Relaxed structures: Si0.6875Ge0.21875Sn0.09375/Si0.5Ge0.5 on Ge(001)

Each layer is strained to the substrate's lattice, and an alloy is one quasirandom cell.

A superlattice of the two layers (Ge33Si59Sn4), relaxed in r2SCAN:
96
Lattice="7.9903 0 0 0 7.9903 0 0 0 32.9002" pbc="T T T"
Si 3.952 0.009 0.597
Si 0.044 0.008 0.681
Si 0.043 3.983 0.713
Si 3.957 3.98 0.671
Ge 5.961 0.09 1.926
Ge 5.987 3.892 2.003
Si 2.033 7.963 2.003
Si 2.009 4.02 2.067
Ge 2.007 1.967 3.373
Si 5.984 1.956 3.411
Si 2.03 6.024 3.415
Sn 5.971 6.02 3.481
Si 7.977 1.87 4.685
Ge 4.006 1.964 4.84
Si 0.144 6.121 4.821
Si 3.862 6.022 4.925
Si 0.051 0.049 6.175
Sn 0.04 3.948 6.168
Ge 3.944 4.006 6.268
Si 3.948 7.98 6.256
Si 1.974 0.042 7.586
Ge 6.02 0.014 7.566
Si 2.051 3.962 7.717
Ge 5.935 3.983 7.695
Si 1.896 6.023 8.9
Si 2.01 1.971 8.999
Si 5.98 1.97 9.048
Si 6.099 6.021 8.955
Si 0.035 1.988 10.326
Si 0.016 6.004 10.336
Si 3.958 1.964 10.369
Sn 3.985 6.029 10.39
Si 0.047 3.981 11.65
Si 0.047 0.016 11.679
Si 3.952 0.139 11.839
Si 3.951 3.861 11.766
Ge 6.034 0.135 13.049
Ge 6.025 3.863 13.003
Si 1.97 3.997 13.085
Si 1.962 7.989 13.128
Ge 1.928 2.012 14.473
Si 6.055 2.015 14.514
Si 1.985 5.98 14.462
Sn 5.994 5.979 14.49
Ge 4.004 2.028 15.823
Si 7.978 2.031 15.898
Si 0.118 5.965 15.919
Si 3.867 5.966 15.898
Si 0.023 3.994 17.247
Si 3.967 4.008 17.225
Ge 3.967 7.98 17.235
Ge 0.023 0.007 17.252
Si 5.981 3.989 18.529
Si 5.982 0.009 18.584
Si 2.005 3.997 18.578
Si 2.004 7.988 18.634
Si 5.963 2.014 19.884
Si 2.022 5.977 19.915
Ge 5.966 5.978 19.922
Ge 2.023 2.013 19.959
Si 4.038 2.028 21.285
Ge 7.942 2.029 21.296
Ge 0.032 5.961 21.298
Si 3.964 5.962 21.282
Ge 4 0 22.622
Si 4 3.995 22.621
Ge 7.985 0.001 22.689
Si 7.985 3.994 22.683
Ge 2.015 3.96 24.015
Ge 5.976 4.028 24.02
Ge 2.017 0.033 24.076
Ge 5.973 7.957 24.082
Si 2.031 2.015 25.445
Ge 5.961 2.015 25.443
Ge 2.03 5.974 25.442
Si 5.96 5.974 25.441
Ge 0.031 2.028 26.809
Si 3.968 2.029 26.809
Si 4.03 5.959 26.804
Ge 7.954 5.96 26.804
Ge 4.002 7.986 28.147
Si 4.001 3.996 28.152
Si 7.986 3.997 28.201
Ge 7.986 7.986 28.206
Si 2.01 4.034 29.477
Si 5.982 3.96 29.505
Si 2.016 7.95 29.527
Si 5.977 0.031 29.553
Ge 2.03 2.011 30.804
Si 5.967 2.009 30.885
Si 2.028 5.976 30.861
Ge 5.964 5.977 30.863
Ge 0.018 2.006 32.221
Si 3.982 2.013 32.209
Ge 0.029 5.98 32.243
Si 3.969 5.972 32.234
